Relaxed structures from a DFT study of these cases:
- an O vacancy with added 2 F near the interface of SiO2 on Si(001) (model 2)
- an O vacancy near the interface of SiO2 on Si(001) (model 2)

They can include metastable forms and reference structures, such as a clean host or a free molecule. Learned potentials proposed many of the starting structures, and made any amorphous part.

A periodic cell (F2H6O83Si167), relaxed in r2SCAN:
258
Lattice="12.1738 0 0 0 12.1738 0 0.0833 -0.0539 29.9199" pbc="T T T"
H 12.098 8.164 0.05
Si 9.031 6.951 0.239
Si 6.999 10.744 0.564
Si 4.098 5.251 0.703
O 7.819 7.929 0.708
Si 0.931 0.404 0.834
O 8.589 5.567 0.951
Si 10.042 2.997 1.098
O 3.898 6.814 1.068
Si 11.147 7.745 1.094
H 3.515 1.226 1.167
Si 4.9 1.76 1.238
Si 0.006 4.076 1.224
O 2.044 11.42 1.151
Si 10.9 11.637 1.26
O 2.998 9.104 1.89
Si 7.302 8.851 1.977
Si 6.144 0.06 2.228
Si 8.73 4.58 2.25
Si 1.132 2.33 2.308
Si 4.734 3.757 2.391
Si 3.55 7.656 2.423
Si 9.922 1.142 2.491
Si 12.053 6.058 2.456
Si 10.997 9.649 2.464
Si 2.518 10.564 2.462
Si 6.739 4.268 3.546
Si 5.589 8.003 3.527
Si 7.934 0.659 3.643
Si 9.041 9.189 3.628
Si 4.356 11.498 3.624
Si 2.955 3.001 3.691
Si 1.799 6.67 3.693
Si 10.28 5.453 3.824
Si 0.64 10.219 3.827
Si 11.649 1.809 3.882
Si 6.141 6.125 4.902
Si 3.689 1.165 4.981
Si 7.322 2.477 4.996
Si 9.652 7.348 5.043
Si 4.95 9.72 5.024
Si 8.51 10.995 5.019
Si 2.401 4.841 5.051
Si 0.064 12.104 5.129
Si 10.985 3.656 5.162
Si 1.235 8.425 5.16
Si 5.504 1.829 6.35
Si 4.304 5.479 6.306
Si 1.91 0.564 6.416
Si 9.128 3.034 6.428
Si 7.872 6.7 6.401
Si 11.517 7.885 6.425
Si 3.115 9.093 6.396
Si 6.726 10.358 6.4
Si 10.354 11.539 6.402
Si 0.632 4.272 6.486
Si 6.129 0.011 7.727
Si 4.907 3.662 7.711
Si 3.702 7.275 7.737
Si 9.768 1.194 7.757
Si 1.276 2.402 7.767
Si 8.522 4.876 7.763
Si 12.164 6.093 7.814
Si 7.302 8.529 7.759
Si 10.962 9.727 7.771
Si 2.51 10.921 7.763
Si 7.953 0.583 9.101
Si 11.614 1.78 9.112
Si 3.099 3.04 9.107
Si 6.712 4.253 9.121
Si 10.342 5.466 9.148
Si 1.859 6.721 9.11
Si 5.489 7.919 9.12
Si 9.133 9.115 9.109
Si 0.65 10.335 9.096
Si 4.332 11.563 9.098
Si 10.979 3.606 10.45
Si 2.481 4.885 10.441
Si 3.723 1.196 10.459
Si 7.329 2.391 10.45
Si 6.127 6.109 10.467
Si 9.757 7.324 10.482
Si 1.264 8.548 10.489
Si 4.907 9.757 10.481
Si 8.559 10.939 10.471
Si 0.059 12.131 10.494
Si 1.926 0.545 11.829
Si 5.529 1.791 11.844
Si 9.157 2.965 11.798
Si 0.643 4.259 11.762
Si 4.306 5.5 11.811
Si 7.939 6.742 11.84
Si 11.586 7.958 11.828
Si 6.735 10.368 11.831
Si 10.398 11.489 11.842
Si 3.084 9.189 11.855
Si 1.337 2.43 13.058
Si 4.955 3.664 13.14
Si 8.538 4.835 13.067
Si 12.182 6.097 13.09
Si 3.727 7.353 13.148
Si 9.756 1.122 13.169
Si 7.391 8.61 13.218
Si 6.077 12.131 13.245
Si 11.021 9.725 13.315
Si 2.478 10.942 13.338
Si 11.707 1.727 14.328
Si 10.33 5.459 14.398
Si 1.836 6.754 14.382
Si 3.135 3.046 14.451
Si 6.778 4.281 14.503
Si 5.56 7.985 14.521
Si 7.916 0.524 14.572
Si 9.18 9.17 14.704
Si 4.313 11.514 14.738
Si 0.647 10.338 14.758
Si 11.125 3.58 15.543
Si 2.616 4.984 15.652
Si 7.447 2.457 15.818
Si 6.394 6.212 15.803
Si 3.716 1.31 15.922
Si 9.448 7.106 15.861
Si 0.051 0.147 15.986
Si 1.18 8.349 15.996
Si 4.905 9.602 16.135
Si 8.543 11.01 16.147
O 7.915 6.647 16.419
Si 9.52 2.633 16.919
Si 0.686 4.415 16.858
Si 4.264 6.06 17.012
Si 11.516 7.218 17.142
Si 10.171 0.316 17.201
Si 5.6 2.026 17.166
Si 1.868 0.904 17.334
Si 3.245 8.242 17.295
O 12.166 5.766 17.486
Si 6.795 10.03 17.569
O 5.344 3.386 18.017
O 5.95 0.882 18.245
F 9.582 3.631 18.185
H 2.256 11.929 18.195
Si 1.51 2.993 18.49
O 11.349 7.81 18.64
Si 4.305 4.434 18.677
O 3.021 8.524 18.907
O 10.185 10.114 18.907
O 2.929 3.634 19.016
Si 6.053 11.68 19.059
Si 10.588 11.63 19.326
Si 7.288 8.481 19.387
O 6.292 7.186 19.526
O 8.844 7.977 19.518
Si 10.322 8.641 19.534
F 7.913 2.521 19.588
O 4.58 11.36 19.67
O 0.52 2.975 19.775
O 12.141 11.732 19.831
O 4.942 4.958 20.073
O 7.069 11.911 20.295
Si 2.958 8.326 20.516
H 7.012 9.307 20.59
O 9.678 12.005 20.612
O 10.283 2.68 20.689
Si 5.418 6.387 20.654
O 2.371 0.034 20.857
Si 8.703 2.783 20.933
O 4.092 7.263 21.004
O 1.463 7.901 20.967
O 11.034 8.787 20.971
Si 3.69 11.265 21.011
Si 11.838 2.734 21.112
O 3.252 9.733 21.236
Si 0.783 12.128 21.188
Si 8.248 0.011 21.355
O 8.31 4.242 21.485
Si 12.206 7.952 21.725
O 0.194 1.347 21.753
O 11.651 6.44 21.791
O 8.226 1.558 21.89
O 6.357 6.036 21.937
O 12.022 3.874 22.221
O 0.618 11.016 22.325
O 4.595 11.694 22.274
Si 7.208 4.798 22.549
H 8.113 11.282 22.489
O 6.273 3.526 22.9
Si 11.847 5.308 22.913
O 0.124 8.647 23.194
Si 12.187 10.22 23.579
O 1.009 5.697 23.718
Si 4.57 -0.036 23.822
O 10.661 10.729 23.803
O 4.859 1.541 23.859
O 8.003 5.246 23.891
O 10.621 5.368 23.949
Si 5.959 2.644 24.221
O 3.105 11.826 24.424
O 9.498 3.175 24.728
Si 9.337 4.792 24.705
O 5.697 11.381 24.684
O 7.244 1.897 24.878
O 0.902 10.49 24.912
O 8.176 10.547 24.856
O 5.451 6.314 24.997
O 6.237 8.839 24.968
Si 9.681 11.078 25.047
O 3.094 5.177 25.077
O 9.565 0.524 25.193
Si 1.504 5.363 25.204
O 5.329 3.685 25.273
Si 8.768 1.917 25.437
Si 6.68 10.333 25.4
Si 2.338 10.938 25.523
Si 4.594 5.073 25.592
O 0.815 3.951 25.652
Si 5.974 7.554 25.896
O 3.251 9.664 25.926
O 9.252 5.406 26.201
O 1.149 6.608 26.182
O 10.313 10.217 26.255
O 2.827 2.43 26.44
O 7.343 7.184 26.67
Si 1.307 2.875 26.768
O 0.379 1.524 26.863
O 2.119 11.749 26.902
O 8.755 2.219 27.023
O 4.835 7.895 26.992
O 6.61 10.473 27.03
H 3.546 2.537 27.071
O 4.612 5.177 27.208
Si 8.23 5.996 27.309
Si 3.681 8.961 27.33
O 11.966 8.483 27.523
Si 1.025 7.396 27.595
Si 11.099 9.865 27.608
Si 0.874 0.209 27.708
O 7.23 4.791 27.754
O 2.376 8.233 27.945
O 12.001 11.175 27.929
O 5.363 2.894 28.092
O 1.208 3.644 28.169
Si 5.7 4.488 28.176
O 5.454 0.266 28.284
O 4.347 10.031 28.365
Si 5.772 10.836 28.398
O 9.256 0.143 28.505
Si 8.844 1.712 28.537
O 9.066 6.605 28.556
O 0.863 6.229 28.724
O 9.957 9.774 28.78
Si 5.818 1.655 29.047
O 1.275 0.743 29.187
O 7.415 1.807 29.28
Si 1.298 4.759 29.312
O 9.837 2.641 29.41
Si 9.358 11.089 29.6
O 5.482 5.087 29.651
O 2.855 4.747 29.809

A periodic cell (F2H6O83Si167), relaxed in r2SCAN:
258
Lattice="12.1738 0 0 0 12.1738 0 0.0833 -0.0539 29.9199" pbc="T T T"
H 12.136 8.178 0.052
Si 9.069 6.949 0.193
Si 7.015 10.744 0.543
Si 4.098 5.255 0.672
O 7.858 7.938 0.656
Si 0.926 0.407 0.822
O 8.605 5.58 0.925
Si 10.044 3.006 1.073
O 3.876 6.809 1.061
Si 11.167 7.755 1.079
O 2.042 11.426 1.147
H 3.513 1.232 1.155
Si 4.9 1.76 1.232
Si 0.01 4.092 1.206
Si 10.902 11.642 1.263
Si 7.319 8.841 1.937
O 2.99 9.108 1.889
Si 6.143 0.054 2.216
Si 8.733 4.595 2.227
Si 1.127 2.339 2.294
Si 4.733 3.766 2.372
Si 3.544 7.657 2.417
Si 9.916 1.155 2.478
Si 12.055 6.067 2.452
Si 10.996 9.652 2.463
Si 2.513 10.57 2.458
Si 6.738 4.282 3.532
Si 5.591 8.008 3.509
Si 7.928 0.667 3.635
Si 9.035 9.191 3.62
Si 4.352 11.503 3.621
Si 2.952 3.014 3.68
Si 1.795 6.681 3.7
Si 10.276 5.463 3.816
Si 0.636 10.227 3.829
Si 11.642 1.82 3.873
Si 6.134 6.136 4.897
Si 3.68 1.176 4.975
Si 7.313 2.488 4.987
Si 9.646 7.355 5.045
Si 4.944 9.723 5.02
Si 8.496 11.001 5.016
Si 2.395 4.849 5.053
Si 0.05 12.114 5.128
Si 10.976 3.665 5.158
Si 1.227 8.437 5.169
Si 5.493 1.844 6.347
Si 4.297 5.492 6.309
Si 1.898 0.579 6.417
Si 9.116 3.046 6.425
Si 7.862 6.715 6.404
Si 11.508 7.897 6.437
Si 3.108 9.106 6.406
Si 6.71 10.373 6.408
Si 10.339 11.547 6.405
Si 0.621 4.283 6.488
Si 6.105 0.031 7.74
Si 4.894 3.673 7.716
Si 3.693 7.286 7.747
Si 9.748 1.206 7.761
Si 1.26 2.414 7.776
Si 8.507 4.887 7.764
Si 12.153 6.101 7.824
Si 7.292 8.545 7.771
Si 10.944 9.739 7.788
Si 2.494 10.941 7.774
Si 7.933 0.598 9.113
Si 11.591 1.798 9.12
Si 3.084 3.054 9.117
Si 6.699 4.264 9.129
Si 1.85 6.729 9.123
Si 5.478 7.936 9.135
Si 9.116 9.131 9.14
Si 0.631 10.36 9.112
Si 4.302 11.597 9.126
Si 10.322 5.481 9.155
Si 0.03 -0.015 10.518
Si 3.681 1.23 10.507
Si 7.305 2.404 10.468
Si 10.946 3.622 10.462
Si 2.473 4.891 10.461
Si 6.116 6.119 10.478
Si 9.733 7.326 10.509
Si 1.249 8.564 10.491
Si 4.895 9.784 10.489
Si 8.54 10.966 10.501
Si 9.129 2.978 11.824
Si 0.612 4.282 11.764
Si 4.306 5.502 11.832
Si 11.57 7.984 11.835
Si 1.863 0.601 11.887
Si 5.511 1.804 11.877
Si 7.914 6.733 11.878
Si 3.066 9.217 11.851
Si 6.715 10.39 11.857
Si 10.374 11.533 11.886
Si 1.232 2.493 13.139
Si 8.5 4.819 13.127
Si 12.181 6.123 13.091
Si 3.725 7.379 13.133
Si 9.705 1.16 13.234
Si 4.957 3.672 13.189
Si 7.372 8.619 13.232
Si 11.004 9.748 13.326
Si 2.453 10.968 13.34
Si 6.058 12.147 13.289
Si 10.315 5.509 14.396
Si 1.842 6.793 14.372
Si 11.589 1.81 14.478
Si 3.089 3.088 14.455
Si 5.54 7.989 14.53
Si 7.888 0.529 14.646
Si 6.772 4.241 14.623
Si 9.165 9.187 14.708
Si 0.631 10.37 14.76
Si 4.275 11.521 14.755
Si 2.684 5.059 15.649
Si 11.182 3.763 15.665
Si 6.402 6.232 15.832
Si 3.607 1.324 15.897
Si 9.456 7.141 15.87
Si 12.198 0.165 16.018
Si 7.344 2.376 15.984
Si 1.198 8.387 15.986
Si 4.884 9.601 16.148
Si 8.535 10.989 16.173
O 7.925 6.676 16.43
Si 0.794 4.559 16.894
F 10.15 3.67 16.994
Si 4.301 6.086 17.053
Si 11.542 7.295 17.129
Si 5.417 1.933 17.228
Si 10.206 0.221 17.262
Si 1.814 0.93 17.342
Si 3.236 8.248 17.333
O 0.049 5.872 17.57
Si 6.773 10.022 17.567
Si 8.821 2.138 17.843
O 5.365 3.357 18.033
H 2.219 11.973 18.216
O 5.399 0.789 18.382
F 7.908 0.852 18.421
Si 1.522 3.03 18.479
O 11.352 8.022 18.561
Si 4.326 4.416 18.683
O 2.962 8.489 18.941
O 2.959 3.606 19.009
Si 5.875 11.579 19.076
O 9.835 10.058 19.153
Si 7.298 8.407 19.347
O 8.815 7.745 19.386
Si 10.46 11.533 19.397
O 6.199 7.199 19.491
Si 10.214 8.554 19.552
O 4.48 11 19.69
O 0.541 3.046 19.763
O 12.02 11.507 19.89
O 4.943 4.93 20.083
Si 8.803 3.035 20.201
O 6.861 11.722 20.361
Si 2.872 8.239 20.545
Si 5.389 6.376 20.65
H 7.176 9.216 20.58
O 9.565 12.131 20.61
O 10.324 2.881 20.73
O 2.303 12.097 20.765
O 7.887 1.898 20.902
O 8.18 4.406 20.861
O 1.375 7.757 20.928
O 4.039 7.205 21.02
O 10.922 8.604 20.995
Si 3.582 11.114 21.02
Si 8.06 0.307 21.124
Si 11.881 2.754 21.103
Si 0.727 12.038 21.152
O 3.075 9.62 21.349
O 0.143 1.292 21.622
Si 12.145 7.842 21.736
O 6.37 6.026 21.897
O 11.617 6.322 21.851
Si 7.347 4.76 22.233
O 12.189 3.787 22.291
O 4.481 11.624 22.251
O 0.635 11.017 22.373
H 7.97 -0.023 22.547
O 6.509 3.466 22.747
Si 11.974 5.225 22.966
O 0.119 8.606 23.167
O 8.322 5.169 23.471
Si 12.206 10.173 23.587
O 4.949 1.54 23.69
O 1.158 5.712 23.676
Si 4.56 -0.021 23.768
O 10.683 10.685 23.811
Si 6.073 2.627 24.06
O 10.849 5.255 24.108
O 3.11 11.915 24.45
Si 9.414 4.753 24.598
O 5.679 11.383 24.634
O 9.53 3.141 24.733
O 7.304 1.836 24.778
O 8.172 10.597 24.779
O 0.943 10.442 24.908
O 3.234 5.234 25.012
O 5.639 6.298 24.974
O 6.277 8.854 24.957
Si 9.69 11.06 25.032
O 5.434 3.682 25.097
O 9.625 0.505 25.219
Si 1.644 5.381 25.169
Si 8.794 1.884 25.423
Si 6.688 10.366 25.352
Si 4.734 5.063 25.504
Si 2.367 10.953 25.508
O 0.989 3.951 25.608
Si 6.027 7.573 25.89
O 3.312 9.693 25.881
O 9.124 5.444 26.037
O 1.242 6.608 26.157
O 10.264 10.166 26.247
O 2.919 2.404 26.542
O 0.451 1.533 26.814
Si 1.391 2.879 26.761
O 7.354 7.254 26.756
O 4.817 7.86 26.923
O 2.135 11.716 26.911
O 8.707 2.192 27.009
O 6.64 10.519 26.984
H 3.642 2.618 27.142
O 4.706 5.124 27.122
Si 8.25 6.013 27.272
Si 3.709 8.967 27.282
O 11.988 8.482 27.484
Si 1.06 7.409 27.558
Si 11.105 9.857 27.578
Si 0.886 0.21 27.679
O 7.286 4.8 27.769
O 2.392 8.273 27.911
O 11.982 11.194 27.86
O 5.421 2.893 28.088
O 1.177 3.659 28.145
Si 5.753 4.487 28.158
O 5.462 0.267 28.281
O 4.4 10.009 28.328
Si 5.804 10.842 28.364
O 9.281 0.136 28.493
Si 8.848 1.698 28.526
O 9.149 6.57 28.508
O 0.888 6.25 28.696
O 9.993 9.767 28.782
Si 5.839 1.648 29.05
O 1.253 0.735 29.171
O 7.435 1.774 29.304
Si 1.301 4.774 29.285
O 9.842 2.644 29.384
O 5.478 5.114 29.613
Si 9.382 11.084 29.589
O 2.864 4.741 29.766

A periodic cell (F2H6O83Si167), relaxed in HSE06:
258
Lattice="12.1738 0 0 0 12.1738 0 0.0833 -0.0539 29.9199" pbc="T T T"
H 12.069 8.149 0.066
Si 9.011 6.944 0.264
Si 6.998 10.741 0.575
Si 4.09 5.252 0.717
O 7.802 7.918 0.734
Si 0.923 0.401 0.853
O 8.581 5.562 0.978
Si 10.034 2.998 1.123
O 3.906 6.81 1.096
Si 11.126 7.74 1.117
H 3.509 1.22 1.21
Si 12.168 4.08 1.247
O 2.039 11.425 1.176
Si 4.896 1.753 1.262
Si 10.899 11.632 1.287
O 2.992 9.103 1.909
Si 7.293 8.853 1.994
Si 6.145 0.055 2.24
Si 1.124 2.332 2.317
Si 8.727 4.579 2.276
Si 4.733 3.755 2.401
Si 3.546 7.657 2.44
Si 9.921 1.14 2.51
Si 12.04 6.059 2.479
Si 10.991 9.644 2.485
Si 2.514 10.562 2.477
Si 5.583 8.008 3.542
Si 6.734 4.266 3.561
Si 9.033 9.19 3.641
Si 4.356 11.496 3.631
Si 7.931 0.658 3.655
Si 2.951 2.999 3.695
Si 1.792 6.671 3.705
Si 10.274 5.453 3.845
Si 0.636 10.216 3.839
Si 11.647 1.81 3.892
Si 6.137 6.126 4.907
Si 3.687 1.164 4.982
Si 7.318 2.476 5.005
Si 4.947 9.723 5.035
Si 8.506 10.996 5.028
Si 2.397 4.839 5.054
Si 9.645 7.351 5.053
Si 0.06 12.104 5.134
Si 10.982 3.655 5.172
Si 1.231 8.424 5.17
Si 4.3 5.478 6.305
Si 1.909 0.564 6.415
Si 5.499 1.827 6.351
Si 9.124 3.032 6.432
Si 7.867 6.699 6.406
Si 11.512 7.884 6.429
Si 3.112 9.093 6.4
Si 6.724 10.358 6.405
Si 10.352 11.538 6.404
Si 0.63 4.272 6.49
Si 6.126 0.011 7.725
Si 4.903 3.662 7.707
Si 3.698 7.273 7.733
Si 9.766 1.193 7.756
Si 1.275 2.401 7.764
Si 8.518 4.875 7.762
Si 12.16 6.093 7.813
Si 7.297 8.528 7.758
Si 10.959 9.727 7.771
Si 2.506 10.922 7.761
Si 7.95 0.581 9.094
Si 11.613 1.778 9.104
Si 3.097 3.039 9.1
Si 6.708 4.251 9.115
Si 10.338 5.465 9.143
Si 1.856 6.722 9.103
Si 5.485 7.917 9.114
Si 9.13 9.114 9.103
Si 0.648 10.336 9.089
Si 4.329 11.562 9.09
Si 3.722 1.195 10.447
Si 7.326 2.388 10.439
Si 10.977 3.604 10.438
Si 2.48 4.886 10.428
Si 6.123 6.108 10.456
Si 9.754 7.323 10.473
Si 1.263 8.549 10.479
Si 4.903 9.757 10.468
Si 8.555 10.938 10.46
Si 0.057 12.131 10.484
Si 0.642 4.259 11.744
Si 1.927 0.542 11.812
Si 5.527 1.788 11.83
Si 9.155 2.959 11.78
Si 4.302 5.499 11.797
Si 7.934 6.741 11.825
Si 11.584 7.96 11.812
Si 3.083 9.189 11.84
Si 6.729 10.369 11.813
Si 10.395 11.487 11.828
Si 1.339 2.43 13.032
Si 8.535 4.83 13.042
Si 4.954 3.663 13.119
Si 12.18 6.097 13.068
Si 3.724 7.354 13.131
Si 9.751 1.119 13.151
Si 7.385 8.611 13.195
Si 6.071 12.127 13.228
Si 11.02 9.726 13.298
Si 2.477 10.941 13.319
Si 11.71 1.723 14.293
Si 3.134 3.044 14.424
Si 10.328 5.452 14.366
Si 1.832 6.756 14.358
Si 6.778 4.276 14.477
Si 5.557 7.988 14.499
Si 7.912 0.516 14.55
Si 9.172 9.169 14.674
Si 0.65 10.337 14.735
Si 4.309 11.511 14.721
Si 11.128 3.575 15.505
Si 2.616 4.985 15.619
Si 7.441 2.45 15.79
Si 6.397 6.212 15.768
Si 9.444 7.103 15.817
Si 0.057 0.15 15.949
Si 3.712 1.312 15.898
Si 1.177 8.347 15.972
Si 4.901 9.6 16.116
Si 8.536 11.002 16.121
O 7.916 6.645 16.378
Si 0.683 4.421 16.82
Si 9.524 2.613 16.866
Si 4.267 6.061 16.97
Si 10.177 0.302 17.149
Si 5.594 2.03 17.142
Si 11.504 7.22 17.102
Si 1.859 0.925 17.306
Si 3.241 8.234 17.266
O 12.154 5.769 17.43
Si 6.785 10.042 17.554
O 5.336 3.395 17.978
F 9.593 3.594 18.14
O 5.938 0.891 18.225
H 2.244 11.958 18.176
Si 1.505 3.017 18.463
Si 4.305 4.446 18.642
O 11.318 7.789 18.603
O 3.012 8.49 18.88
O 10.234 10.118 18.872
O 2.927 3.652 18.977
Si 6.044 11.696 19.046
Si 10.601 11.641 19.282
Si 7.279 8.501 19.379
O 6.3 7.198 19.526
O 8.838 8.022 19.515
Si 10.329 8.648 19.508
F 7.921 2.556 19.585
O 4.576 11.378 19.665
O 0.522 3.013 19.751
O 12.141 11.773 19.811
O 4.939 4.972 20.036
O 7.058 11.924 20.281
Si 2.956 8.315 20.49
O 9.664 12.024 20.54
Si 5.42 6.388 20.638
H 6.989 9.333 20.574
O 10.295 2.712 20.687
O 2.366 0.033 20.847
Si 8.716 2.798 20.926
O 11.051 8.782 20.938
O 4.096 7.264 20.987
O 1.468 7.889 20.957
Si 3.682 11.264 20.998
Si 11.853 2.771 21.093
Si 0.779 -0.017 21.171
O 3.245 9.73 21.191
Si 8.256 0.021 21.316
O 8.315 4.248 21.489
O 0.216 1.386 21.728
Si 12.212 7.962 21.715
O 11.648 6.46 21.818
O 8.245 1.56 21.864
O 6.348 6.021 21.923
O 12.041 3.903 22.207
O 0.584 11.06 22.314
O 4.569 11.672 22.276
H 8.147 11.278 22.444
Si 7.21 4.798 22.547
O 6.285 3.523 22.904
Si 11.846 5.319 22.927
O 0.13 8.682 23.169
Si 12.182 10.249 23.568
O 0.998 5.703 23.745
O 4.879 1.528 23.838
O 10.657 10.741 23.819
Si 4.572 12.13 23.818
O 8.004 5.251 23.884
O 10.616 5.354 23.956
Si 5.956 2.645 24.219
O 3.117 11.843 24.446
Si 9.326 4.801 24.716
O 5.7 11.366 24.669
O 9.483 3.187 24.766
O 7.236 1.913 24.899
O 0.908 10.513 24.89
O 8.174 10.549 24.863
O 5.45 6.312 25.008
O 6.245 8.833 24.984
O 3.083 5.198 25.1
Si 9.675 11.086 25.06
O 9.548 0.529 25.208
Si 1.494 5.373 25.229
O 5.296 3.681 25.253
Si 6.679 10.332 25.404
Si 8.757 1.922 25.462
Si 2.33 10.956 25.528
Si 4.586 5.074 25.595
O 0.814 3.961 25.681
Si 5.962 7.553 25.91
O 3.23 9.679 25.943
O 9.229 5.431 26.204
O 1.131 6.614 26.206
O 10.306 10.227 26.268
O 2.809 2.433 26.485
O 7.315 7.183 26.707
Si 1.294 2.887 26.8
O 0.364 1.54 26.898
O 2.093 11.763 26.902
O 8.746 2.208 27.049
O 4.806 7.896 26.983
O 6.597 10.486 27.031
H 3.53 2.556 27.106
O 4.619 5.167 27.209
Si 8.214 5.999 27.329
Si 3.667 8.968 27.337
O 11.959 8.496 27.543
Si 1.013 7.407 27.613
Si 11.089 9.876 27.622
Si 0.86 0.218 27.725
O 7.223 4.786 27.771
O 11.988 11.184 27.941
O 2.364 8.242 27.954
O 5.354 2.89 28.113
O 1.19 3.661 28.196
Si 5.695 4.481 28.187
O 5.442 0.26 28.309
O 4.35 10.023 28.372
Si 5.768 10.834 28.406
O 9.255 0.153 28.547
Si 8.832 1.713 28.566
O 9.046 6.598 28.581
O 0.855 6.244 28.745
O 9.952 9.785 28.794
Si 5.805 1.649 29.066
O 1.264 0.733 29.206
O 7.399 1.799 29.298
Si 1.283 4.776 29.337
O 9.812 2.65 29.44
Si 9.358 11.091 29.626
O 5.462 5.083 29.656
O 2.833 4.762 29.842
